Relaxed structures from a DFT study of the aqueous cleavage of the Si-O bond of Si(OH)3-OH by water; 3 further explicit waters

They can include metastable forms and fragments. Learned potentials proposed many of the starting structures.

The reactants' complex (12 H, 8 O and 1 Si atoms, singlet), relaxed in B3LYP-D4 in a continuum of water:
21
pbc="F F F"
O 0.197 1.931 3.039
Si 0.091 1.064 1.653
O -1.216 0.102 1.699
O 0.072 2.19 0.484
O 1.386 0.042 1.493
O -2.463 -0.567 -0.555
O 0.552 1.44 -2.028
O 1.252 -2.266 -0.02
O -0.227 -1.177 -1.998
H 0.143 1.463 3.885
H -1.691 -0.137 0.854
H 0.265 1.915 -0.457
H 2.275 0.429 1.473
H -2.9 0.2 -0.957
H -1.723 -0.796 -1.171
H 0.321 0.48 -2.093
H 1.495 1.491 -2.25
H 1.315 -1.484 0.576
H 0.764 -2.931 0.49
H 0.325 -1.659 -1.325
H -0.234 -1.73 -2.794

The products' complex (12 H, 8 O and 1 Si atoms, singlet), relaxed in B3LYP-D4 in a continuum of water:
21
pbc="F F F"
O 1.369 1.056 -1.338
Si 1.833 -0.45 -0.895
O 1.949 -0.62 0.727
O 3.358 -0.692 -1.436
O -1.213 1.602 -0.669
O 0.841 -1.584 -1.542
O -1.694 -1.081 -0.634
O -0.993 1.704 2.03
O -0.518 -1.014 1.847
H 0.433 1.324 -1.153
H 1.111 -0.813 1.216
H 3.565 -0.464 -2.353
H -1.175 1.771 0.31
H -0.118 -1.513 -1.315
H -1.07 -1.203 1.052
H -1.715 2.334 -1.057
H -2.536 -1.434 -0.957
H -0.178 2.147 2.311
H -0.804 0.74 2.116
H -1.732 -0.1 -0.75
H -0.713 -1.711 2.491

An intermediate (12 H, 8 O and 1 Si atoms, singlet), relaxed in B3LYP-D4 in a continuum of water:
21
pbc="F F F"
O 2.094 -1.438 -0.977
Si 1.264 -0.992 0.4
O 1.968 0.094 1.458
O -0.397 -1.228 0.501
O 1.612 -2.437 1.253
O 0.799 0.663 -0.581
O -1.118 0.41 -2.437
O -0.661 2.441 0.794
O -2.435 0.49 -0.002
H 2.192 -0.757 -1.657
H -1.456 1.876 0.656
H -0.631 -2.064 0.932
H 2.525 -2.747 1.18
H 0.374 1.363 -0.01
H 0.165 0.546 -1.345
H -1.812 0.492 -1.744
H -1.217 1.199 -2.993
H -0.518 2.449 1.753
H 2.326 -0.334 2.249
H -1.777 -0.206 0.252
H -3.296 0.182 0.318

An intermediate (12 H, 8 O and 1 Si atoms, singlet), relaxed in B3LYP-D4 in a continuum of water:
21
pbc="F F F"
O 1.183 1.827 1.907
Si 0.336 1.347 0.447
O -0.986 0.835 1.394
O 0.495 2.915 -0.167
O 1.52 0.157 0.072
O -1.373 -1.865 1.314
O -0.528 0.798 -1.006
O 0.614 -2.209 -0.28
O -0.435 -1.403 -2.456
H 1.823 2.538 1.766
H -0.877 1.076 2.326
H 0.166 2.996 -1.073
H 2.251 0.177 0.708
H -2.229 -2.071 0.907
H -1.331 -0.872 1.357
H -0.464 -0.506 -2.004
H -1.439 1.124 -1.044
H 1.069 -1.297 -0.109
H -0.195 -2.193 0.356
H 0.184 -1.311 -3.197
H 0.216 -2.063 -1.219

An intermediate (12 H, 8 O and 1 Si atoms, singlet), relaxed in B3LYP-D4 in a continuum of water:
21
pbc="F F F"
O -0.708 -0.652 0.864
Si -0.034 0.804 1.393
O -0.787 2.234 0.974
O 1.569 0.749 1.873
O 0.73 0.942 -0.368
O -0.937 0.74 -2.445
O -0.743 0.789 2.968
O 2.119 -1.19 -1.172
O -0.536 -1.843 -1.565
H -1.302 -1.059 1.511
H -1.844 1.052 -2.297
H 1.684 0.711 2.833
H 1.347 0.198 -0.624
H -1.021 -2.679 -1.63
H -0.976 -0.236 -2.321
H -1.375 2.564 1.669
H -0.497 0.049 3.541
H 0.065 0.99 -1.114
H 1.287 -1.623 -1.47
H -0.674 -1.509 -0.642
H 2.631 -1.032 -1.98
